Relaxed structures: SrAuZn

Superlattices of SrAuZn and CaAuZn were built with (010) interfaces. Each has n planes of Sr and then n of Ca, and n was varied. Each stands free: its atoms and lattice relaxed, so the two kinds of layer share one in-plane lattice. The two pure crystals are given unstrained, in the same structure.

SrCaAu2Zn2 (Pmc21), 1 + 1 superlattice, relaxed in r2SCAN:
{"group": "Pmc2_1", "cell": {"a": 4.591, "b": 7.821, "c": 7.482}, "sites": [["Au", "2a", 0, 0.3501, 0.8008], ["Au", "2b", 0.5, 0.165, 0.2061], ["Ca", "2b", 0.5, 0.4551, 0.495], ["Sr", "2a", 0, 0.0563, 0.5054], ["Zn", "2a", 0, 0.3364, 0.1714], ["Zn", "2b", 0.5, 0.177, 0.8213]]}

SrCaAu2Zn2 (Pmc21), 1 + 1 superlattice, relaxed in PBEsol:
{"group": "Pmc2_1", "cell": {"a": 4.565, "b": 7.771, "c": 7.356}, "sites": [["Au", "2a", 0, 0.3514, 0.7999], ["Au", "2b", 0.5, 0.1623, 0.2049], ["Ca", "2b", 0.5, 0.4536, 0.4953], ["Sr", "2a", 0, 0.058, 0.5057], ["Zn", "2a", 0, 0.3346, 0.1705], ["Zn", "2b", 0.5, 0.1761, 0.8236]]}

SrCaAu2Zn2 (Pmc21), 1 + 1 superlattice, relaxed in HSE06:
{"group": "Pmc2_1", "cell": {"a": 4.637, "b": 7.956, "c": 7.502}, "sites": [["Au", "2a", 0, 0.3534, 0.7965], ["Au", "2b", 0.5, 0.1616, 0.2079], ["Ca", "2b", 0.5, 0.4532, 0.4932], ["Sr", "2a", 0, 0.0578, 0.5081], ["Zn", "2a", 0, 0.3333, 0.1681], ["Zn", "2b", 0.5, 0.1785, 0.8262]]}

SrCaAu2Zn2 (P21/c), 2 + 2 superlattice, relaxed in r2SCAN:
{"group": "P2_1/c", "cell": {"a": 9.136, "b": 7.836, "c": 7.501, "beta": 90.03}, "sites": [["Au", "4e", 0.1303, 0.5975, 0.8003], ["Au", "4e", 0.3793, 0.0922, 0.7087], ["Ca", "4e", 0.3795, 0.7018, 0.494], ["Sr", "4e", 0.1277, 0.1953, 0.0067], ["Zn", "4e", 0.1297, 0.5816, 0.1719], ["Zn", "4e", 0.3782, 0.0782, 0.325]]}

SrCaAu2Zn2 (P21/c), 2 + 2 superlattice, relaxed in PBEsol:
{"group": "P2_1/c", "cell": {"a": 9.081, "b": 7.8, "c": 7.363, "beta": 90.02}, "sites": [["Au", "4e", 0.1302, 0.5992, 0.7998], ["Au", "4e", 0.3794, 0.0945, 0.7083], ["Ca", "4e", 0.3786, 0.6998, 0.494], ["Sr", "4e", 0.1273, 0.1939, 0.0073], ["Zn", "4e", 0.1291, 0.5805, 0.1709], ["Zn", "4e", 0.378, 0.0783, 0.3276]]}

SrCaAu2Zn2 (P21/c), 2 + 2 superlattice, relaxed in HSE06:
{"group": "P2_1/c", "cell": {"a": 9.212, "b": 7.96, "c": 7.55, "beta": 90.0}, "sites": [["Au", "4e", 0.1303, 0.6, 0.7974], ["Au", "4e", 0.3794, 0.0956, 0.7114], ["Ca", "4e", 0.379, 0.6999, 0.4921], ["Sr", "4e", 0.1275, 0.1947, 0.0093], ["Zn", "4e", 0.1298, 0.5793, 0.1694], ["Zn", "4e", 0.3783, 0.076, 0.3294]]}

CaAuZn (Pnma), relaxed in PBEsol:
{"group": "Pnma", "cell": {"a": 7.091, "b": 4.498, "c": 7.739}, "sites": [["Au", "4c", 0.2106, 0.75, 0.6], ["Ca", "4c", 0.0082, 0.25, 0.8045], ["Zn", "4c", 0.171, 0.25, 0.4238]]}

CaAuZn (Pnma), relaxed in HSE06:
{"group": "Pnma", "cell": {"a": 7.232, "b": 4.577, "c": 7.885}, "sites": [["Au", "4c", 0.2122, 0.75, 0.601], ["Ca", "4c", 0.0093, 0.25, 0.8048], ["Zn", "4c", 0.1692, 0.25, 0.4252]]}
